Relaxed structures from a DFT study of EtOH adsorbed on bare Cu(100)

They can include metastable forms and reference structures, such as a clean host or a free molecule. Learned potentials proposed many of the starting structures, and made any amorphous part.

A slab (C2Cu64H6O), relaxed in r2SCAN+rVV10 with the first 32 atoms held:
73
Lattice="10.07 0 0 0 10.07 0 0 0 26" pbc="T T F"
Cu 1.259 1.259 5
Cu 3.776 1.259 5
Cu 6.294 1.259 5
Cu 8.811 1.259 5
Cu 1.259 3.776 5
Cu 3.776 3.776 5
Cu 6.294 3.776 5
Cu 8.811 3.776 5
Cu 1.259 6.294 5
Cu 3.776 6.294 5
Cu 6.294 6.294 5
Cu 8.811 6.294 5
Cu 1.259 8.811 5
Cu 3.776 8.811 5
Cu 6.294 8.811 5
Cu 8.811 8.811 5
Cu 0 0 6.78
Cu 2.518 0 6.78
Cu 5.035 0 6.78
Cu 7.553 0 6.78
Cu 0 2.518 6.78
Cu 2.518 2.518 6.78
Cu 5.035 2.518 6.78
Cu 7.553 2.518 6.78
Cu 0 5.035 6.78
Cu 2.518 5.035 6.78
Cu 5.035 5.035 6.78
Cu 7.553 5.035 6.78
Cu 0 7.553 6.78
Cu 2.518 7.553 6.78
Cu 5.035 7.553 6.78
Cu 7.553 7.553 6.78
Cu 1.255 1.257 8.573
Cu 3.772 1.259 8.568
Cu 6.297 1.258 8.57
Cu 8.813 1.255 8.574
Cu 1.26 3.775 8.571
Cu 3.789 3.79 8.597
Cu 6.281 3.787 8.594
Cu 8.812 3.772 8.567
Cu 1.261 6.298 8.572
Cu 3.789 6.28 8.597
Cu 6.282 6.282 8.592
Cu 8.813 6.3 8.567
Cu 1.255 8.813 8.575
Cu 3.771 8.81 8.567
Cu 6.299 8.812 8.566
Cu 8.814 8.815 8.574
Cu 0 0.001 10.318
Cu 2.52 0.001 10.31
Cu 7.549 0 10.313
Cu 2.513 2.517 10.303
Cu 5.032 2.483 10.301
Cu 7.554 2.517 10.305
Cu 10.068 2.52 10.312
Cu 0.001 5.035 10.31
Cu 2.49 5.035 10.311
Cu 7.59 5.037 10.293
Cu 10.068 7.55 10.314
Cu 2.517 7.555 10.307
Cu 5.036 7.586 10.295
Cu 7.551 7.553 10.309
Cu 5.036 10.067 10.307
Cu 5.027 5.019 10.426
O 5.338 5.277 12.542
H 5.988 5.995 12.523
H 4.413 2.782 12.675
H 6.697 3.746 12.944
C 5.828 4.225 13.413
C 4.713 3.239 13.627
H 3.837 3.725 14.059
H 5.041 2.438 14.291
H 6.142 4.683 14.354

A slab (C2Cu64H6O), relaxed in r2SCAN+rVV10 with the first 32 atoms held:
73
Lattice="10.07 0 0 0 10.07 0 0 0 26" pbc="T T F"
Cu 1.259 1.259 5
Cu 3.776 1.259 5
Cu 6.294 1.259 5
Cu 8.811 1.259 5
Cu 1.259 3.776 5
Cu 3.776 3.776 5
Cu 6.294 3.776 5
Cu 8.811 3.776 5
Cu 1.259 6.294 5
Cu 3.776 6.294 5
Cu 6.294 6.294 5
Cu 8.811 6.294 5
Cu 1.259 8.811 5
Cu 3.776 8.811 5
Cu 6.294 8.811 5
Cu 8.811 8.811 5
Cu 0 0 6.78
Cu 2.518 0 6.78
Cu 5.035 0 6.78
Cu 7.553 0 6.78
Cu 0 2.518 6.78
Cu 2.518 2.518 6.78
Cu 5.035 2.518 6.78
Cu 7.553 2.518 6.78
Cu 0 5.035 6.78
Cu 2.518 5.035 6.78
Cu 5.035 5.035 6.78
Cu 7.553 5.035 6.78
Cu 0 7.553 6.78
Cu 2.518 7.553 6.78
Cu 5.035 7.553 6.78
Cu 7.553 7.553 6.78
Cu 1.247 1.248 8.591
Cu 8.821 1.247 8.593
Cu 3.776 1.263 8.571
Cu 6.297 1.262 8.572
Cu 1.264 3.778 8.566
Cu 3.779 3.779 8.575
Cu 6.291 3.779 8.575
Cu 8.807 3.777 8.567
Cu 1.263 6.292 8.567
Cu 3.78 6.291 8.574
Cu 6.291 6.29 8.573
Cu 8.807 6.293 8.568
Cu 1.246 8.823 8.594
Cu 3.776 8.808 8.57
Cu 6.297 8.809 8.573
Cu 8.821 8.823 8.595
Cu 2.546 0.001 10.303
Cu 5.034 0 10.309
Cu 7.521 0.001 10.312
Cu 2.516 2.52 10.308
Cu 5.035 2.515 10.313
Cu 7.555 2.522 10.308
Cu 0.002 2.552 10.294
Cu 0.001 5.034 10.31
Cu 2.515 5.036 10.314
Cu 5.035 5.035 10.318
Cu 7.556 5.035 10.313
Cu 0.003 7.519 10.298
Cu 2.518 7.55 10.303
Cu 7.552 7.547 10.306
Cu 5.035 7.555 10.311
Cu 0.009 -0.001 10.409
O 9.823 0.057 12.517
H 9.926 0.961 12.842
H 2.414 9.573 12.784
H 0.32 8.235 12.928
C 0.391 9.204 13.43
C 1.826 9.574 13.709
H 1.901 0.496 14.163
H 9.865 9.161 14.346
H 2.275 8.852 14.395

A slab (C2Cu64H6O), relaxed in r2SCAN+rVV10 with the first 32 atoms held:
73
Lattice="10.07 0 0 0 10.07 0 0 0 26" pbc="T T F"
Cu 1.259 1.259 5
Cu 3.776 1.259 5
Cu 6.294 1.259 5
Cu 8.811 1.259 5
Cu 1.259 3.776 5
Cu 3.776 3.776 5
Cu 6.294 3.776 5
Cu 8.811 3.776 5
Cu 1.259 6.294 5
Cu 3.776 6.294 5
Cu 6.294 6.294 5
Cu 8.811 6.294 5
Cu 1.259 8.811 5
Cu 3.776 8.811 5
Cu 6.294 8.811 5
Cu 8.811 8.811 5
Cu 0 0 6.78
Cu 2.518 0 6.78
Cu 5.035 0 6.78
Cu 7.553 0 6.78
Cu 0 2.518 6.78
Cu 2.518 2.518 6.78
Cu 5.035 2.518 6.78
Cu 7.553 2.518 6.78
Cu 0 5.035 6.78
Cu 2.518 5.035 6.78
Cu 5.035 5.035 6.78
Cu 7.553 5.035 6.78
Cu 0 7.553 6.78
Cu 2.518 7.553 6.78
Cu 5.035 7.553 6.78
Cu 7.553 7.553 6.78
Cu 1.263 1.256 8.573
Cu 3.774 1.256 8.574
Cu 6.288 1.259 8.568
Cu 8.815 1.259 8.567
Cu 1.259 3.773 8.57
Cu 3.776 3.77 8.565
Cu 6.307 3.788 8.592
Cu 8.801 3.79 8.595
Cu 1.259 6.298 8.569
Cu 3.777 6.301 8.565
Cu 6.308 6.284 8.595
Cu 8.798 6.282 8.596
Cu 1.261 8.815 8.573
Cu 3.775 8.816 8.575
Cu 6.29 8.81 8.572
Cu 8.813 8.81 8.571
Cu 2.517 0.001 10.317
Cu 5.038 0.003 10.313
Cu 7.553 0.002 10.309
Cu 10.068 0.001 10.312
Cu 0.002 2.513 10.303
Cu 2.518 2.521 10.313
Cu 5.035 2.521 10.309
Cu 7.552 2.485 10.297
Cu 0.034 5.037 10.302
Cu 2.522 5.035 10.306
Cu 5.001 5.035 10.289
Cu 0.002 7.557 10.304
Cu 2.517 7.55 10.31
Cu 5.032 7.552 10.307
Cu 7.553 7.583 10.311
Cu 7.567 5.045 10.423
H 6.472 4.369 12.561
O 7.314 4.849 12.555
H 9.949 5.237 12.632
H 8.539 3.192 12.886
C 8.262 4.131 13.385
C 9.464 5.01 13.592
H 9.184 5.955 14.059
H 0.13 4.502 14.217
H 7.776 3.896 14.335

A slab (C2Cu64H6O), relaxed in r2SCAN+rVV10 with the first 32 atoms held:
73
Lattice="10.07 0 0 0 10.07 0 0 0 26" pbc="T T F"
Cu 1.259 1.259 5
Cu 3.776 1.259 5
Cu 6.294 1.259 5
Cu 8.811 1.259 5
Cu 1.259 3.776 5
Cu 3.776 3.776 5
Cu 6.294 3.776 5
Cu 8.811 3.776 5
Cu 1.259 6.294 5
Cu 3.776 6.294 5
Cu 6.294 6.294 5
Cu 8.811 6.294 5
Cu 1.259 8.811 5
Cu 3.776 8.811 5
Cu 6.294 8.811 5
Cu 8.811 8.811 5
Cu 0 0 6.78
Cu 2.518 0 6.78
Cu 5.035 0 6.78
Cu 7.553 0 6.78
Cu 0 2.518 6.78
Cu 2.518 2.518 6.78
Cu 5.035 2.518 6.78
Cu 7.553 2.518 6.78
Cu 0 5.035 6.78
Cu 2.518 5.035 6.78
Cu 5.035 5.035 6.78
Cu 7.553 5.035 6.78
Cu 0 7.553 6.78
Cu 2.518 7.553 6.78
Cu 5.035 7.553 6.78
Cu 7.553 7.553 6.78
Cu 1.261 1.257 8.574
Cu 3.774 1.255 8.574
Cu 6.29 1.259 8.569
Cu 8.816 1.258 8.568
Cu 1.258 3.773 8.569
Cu 3.779 3.773 8.572
Cu 6.304 3.787 8.595
Cu 8.798 3.789 8.594
Cu 1.259 6.298 8.57
Cu 3.779 6.298 8.572
Cu 6.304 6.281 8.593
Cu 8.8 6.283 8.591
Cu 1.262 8.815 8.574
Cu 3.774 8.814 8.574
Cu 6.29 8.812 8.566
Cu 8.817 8.813 8.566
Cu 2.518 0 10.318
Cu 10.068 0.002 10.314
Cu -0.001 2.517 10.306
Cu 2.517 2.52 10.312
Cu 5.033 2.512 10.306
Cu 7.556 2.484 10.301
Cu 0.029 5.036 10.302
Cu 2.517 5.035 10.309
Cu 5.003 5.035 10.31
Cu 0 7.557 10.305
Cu 2.519 7.55 10.312
Cu 5.038 7.555 10.308
Cu 7.554 7.587 10.294
Cu 5.038 10.068 10.313
Cu 7.553 10.069 10.31
Cu 7.562 5.033 10.41
O 7.282 5.105 12.513
H 10.004 5.094 12.763
H 7.202 6.025 12.797
H 8.212 3.384 13.009
C 8.095 4.373 13.46
C 9.431 5.032 13.696
H 9.312 6.044 14.089
H 7.526 4.264 14.387
H 10.017 4.452 14.413

A slab (C2Cu64H6O), relaxed in rev-vdW-DF2 with the first 32 atoms held:
73
Lattice="10.204 0 0 0 10.204 0 0 0 26.3458" pbc="T T F"
Cu 1.276 1.276 5.066
Cu 3.826 1.276 5.066
Cu 6.378 1.276 5.066
Cu 8.928 1.276 5.066
Cu 1.276 3.826 5.066
Cu 3.826 3.826 5.066
Cu 6.378 3.826 5.066
Cu 8.928 3.826 5.066
Cu 1.276 6.378 5.066
Cu 3.826 6.378 5.066
Cu 6.378 6.378 5.066
Cu 8.928 6.378 5.066
Cu 1.276 8.928 5.066
Cu 3.826 8.928 5.066
Cu 6.378 8.928 5.066
Cu 8.928 8.928 5.066
Cu 0 0 6.87
Cu 2.551 0 6.87
Cu 5.102 0 6.87
Cu 7.653 0 6.87
Cu 0 2.551 6.87
Cu 2.551 2.551 6.87
Cu 5.102 2.551 6.87
Cu 7.653 2.551 6.87
Cu 0 5.102 6.87
Cu 2.551 5.102 6.87
Cu 5.102 5.102 6.87
Cu 7.653 5.102 6.87
Cu 0 7.653 6.87
Cu 2.551 7.653 6.87
Cu 5.102 7.653 6.87
Cu 7.653 7.653 6.87
Cu 1.28 1.274 8.684
Cu 3.824 1.274 8.684
Cu 6.372 1.274 8.675
Cu 8.934 1.275 8.676
Cu 1.277 3.822 8.678
Cu 3.827 3.822 8.678
Cu 6.389 3.84 8.701
Cu 8.918 3.839 8.701
Cu 1.277 6.383 8.676
Cu 3.828 6.383 8.677
Cu 6.391 6.366 8.706
Cu 8.914 6.365 8.704
Cu 1.278 8.933 8.684
Cu 3.825 8.933 8.685
Cu 6.374 8.927 8.681
Cu 8.931 8.928 8.68
Cu 5.105 0.004 10.447
Cu 7.653 0 10.443
Cu 10.202 0.002 10.446
Cu 7.652 2.514 10.421
Cu 0 2.552 10.44
Cu 2.552 2.554 10.447
Cu 5.105 2.553 10.445
Cu 0.033 5.104 10.426
Cu 2.551 5.103 10.441
Cu 5.068 5.103 10.428
Cu 0.001 7.656 10.435
Cu 2.55 7.652 10.444
Cu 5.1 7.655 10.441
Cu 7.653 7.682 10.441
Cu 2.551 0.001 10.451
Cu 7.67 5.113 10.554
H 6.751 4.028 12.664
O 7.382 4.776 12.71
H 9.717 6.06 12.945
H 9.09 3.636 13.14
C 8.472 4.423 13.611
C 9.284 5.667 13.88
H 8.662 6.454 14.33
H 8.034 4.021 14.538
H 10.113 5.434 14.564

A slab (C2Cu64H6O), relaxed in vdW-DF2 with the first 32 atoms held:
73
Lattice="10.6168 0 0 0 10.6168 0 0 0 27.4118" pbc="T T F"
Cu 1.327 1.327 5.271
Cu 3.981 1.327 5.271
Cu 6.636 1.327 5.271
Cu 9.289 1.327 5.271
Cu 1.327 3.981 5.271
Cu 3.981 3.981 5.271
Cu 6.636 3.981 5.271
Cu 9.289 3.981 5.271
Cu 1.327 6.636 5.271
Cu 3.981 6.636 5.271
Cu 6.636 6.636 5.271
Cu 9.289 6.636 5.271
Cu 1.327 9.289 5.271
Cu 3.981 9.289 5.271
Cu 6.636 9.289 5.271
Cu 9.289 9.289 5.271
Cu 0 0 7.148
Cu 2.655 0 7.148
Cu 5.308 0 7.148
Cu 7.963 0 7.148
Cu 0 2.655 7.148
Cu 2.655 2.655 7.148
Cu 5.308 2.655 7.148
Cu 7.963 2.655 7.148
Cu 0 5.308 7.148
Cu 2.655 5.308 7.148
Cu 5.308 5.308 7.148
Cu 7.963 5.308 7.148
Cu 0 7.963 7.148
Cu 2.655 7.963 7.148
Cu 5.308 7.963 7.148
Cu 7.963 7.963 7.148
Cu 1.331 1.324 9.031
Cu 3.98 1.324 9.033
Cu 6.63 1.328 9.025
Cu 9.294 1.326 9.024
Cu 1.329 3.976 9.024
Cu 3.98 3.974 9.021
Cu 1.328 6.641 9.025
Cu 3.98 6.642 9.021
Cu 1.331 9.292 9.032
Cu 3.98 9.293 9.033
Cu 6.631 9.29 9.028
Cu 9.294 9.29 9.027
Cu 6.649 3.996 9.054
Cu 9.275 3.997 9.055
Cu 6.65 6.625 9.055
Cu 9.276 6.626 9.054
Cu 7.964 2.62 10.841
Cu 0.001 2.651 10.845
Cu 0.036 5.307 10.837
Cu 5.264 5.307 10.832
Cu 7.963 8.004 10.846
Cu -0.001 0.001 10.855
Cu 2.655 0 10.861
Cu 5.31 0 10.855
Cu 7.963 0.005 10.854
Cu 2.655 2.656 10.856
Cu 5.308 2.656 10.852
Cu 2.654 5.308 10.852
Cu 0.004 7.964 10.85
Cu 2.655 7.961 10.856
Cu 5.306 7.959 10.852
Cu 7.982 5.312 10.95
H 6.727 5.497 13.305
O 7.7 5.484 13.26
H 10.252 4.704 13.535
H 8.066 3.464 13.732
C 8.205 4.448 14.191
C 9.674 4.734 14.463
H 9.801 5.718 14.918
H 10.079 3.976 15.138
H 7.613 4.498 15.108
